Relaxed point defects in Pd6B (C2/c)

Each is one defect in a periodic cell, named by the atoms that it adds and removes. Nearby atoms may have rearranged, and its site needn't be the most stable one. Unless it was free, the lattice is the bulk crystal's, which may come from another functional.

One interstitial B atom (B11Pd60), relaxed in r2SCAN with the lattice free:
71
Lattice="0 -8.5778 0 -0.8486 12.8667 -9.3184 11.5333 0 -9.3047" pbc="T T T"
B 7.827 5.015 -16.283
B 10.296 9.298 -16.295
Pd 9.452 2.19 -15.113
Pd 9.513 5.023 -15.101
Pd 6.971 6.479 -15.122
Pd 9.461 7.842 -15.112
Pd 7.023 9.3 -15.117
Pd 6.975 12.128 -15.113
Pd 10.338 -2.133 -12.815
Pd 10.351 0.8 -12.842
Pd 7.862 2.108 -12.848
Pd 5.317 3.576 -12.818
Pd 10.28 3.604 -12.826
Pd 7.847 4.995 -12.844
Pd 5.309 6.443 -12.837
Pd 7.841 7.908 -12.839
Pd 5.343 9.343 -12.827
B 9.59 -0.621 -11.632
B 7.001 3.479 -11.633
B 7.001 6.444 -11.633
B 4.412 7.956 -11.635
B 2.035 12.181 -11.634
Pd 1.216 5.068 -10.451
Pd 3.664 6.445 -10.452
Pd 11.119 -6.434 -10.441
Pd 11.126 -3.526 -10.438
Pd 8.693 -2.135 -10.43
Pd 6.161 -0.67 -10.428
Pd 11.206 -0.679 -10.418
Pd 8.659 0.765 -10.44
Pd 6.14 2.108 -10.419
Pd 3.722 3.603 -10.441
Pd 8.685 3.576 -10.449
Pd 6.155 4.995 -10.423
Pd 1.256 7.892 -10.445
Pd 3.651 9.378 -10.425
Pd 1.199 10.719 -10.448
Pd 9.508 -6.392 -8.163
Pd 7.027 -5.028 -8.154
Pd 9.454 -3.572 -8.166
Pd 4.541 -0.736 -8.155
Pd 2.019 0.726 -8.161
Pd 4.55 2.19 -8.154
Pd 2.069 3.556 -8.167
Pd -0.449 5.023 -8.169
Pd 4.489 5.023 -8.166
Pd 2.072 6.481 -8.167
Pd -0.403 7.844 -8.174
Pd -0.399 10.766 -8.167
Pd 7.032 -2.099 -8.145
Pd 9.514 -0.729 -8.148
Pd 6.979 0.723 -8.15
B 6.175 -3.563 -6.984
B 3.706 0.72 -6.972
B 1.234 5.011 -6.981
Pd 5.337 -5.018 -5.801
Pd 2.917 -3.554 -5.793
Pd 5.343 -2.103 -5.785
Pd 2.872 -0.734 -5.788
Pd 0.45 0.726 -5.801
Pd 5.397 0.717 -5.782
Pd 2.868 2.189 -5.795
Pd 0.399 3.556 -5.795
Pd 0.397 6.481 -5.795
Pd 3.725 -7.815 -3.511
Pd 3.645 -4.968 -3.531
Pd 1.253 -3.51 -3.512
Pd 3.732 -2.145 -3.507
Pd 1.213 -0.685 -3.517
Pd 1.269 2.141 -3.514
B 0.434 -4.974 -2.329
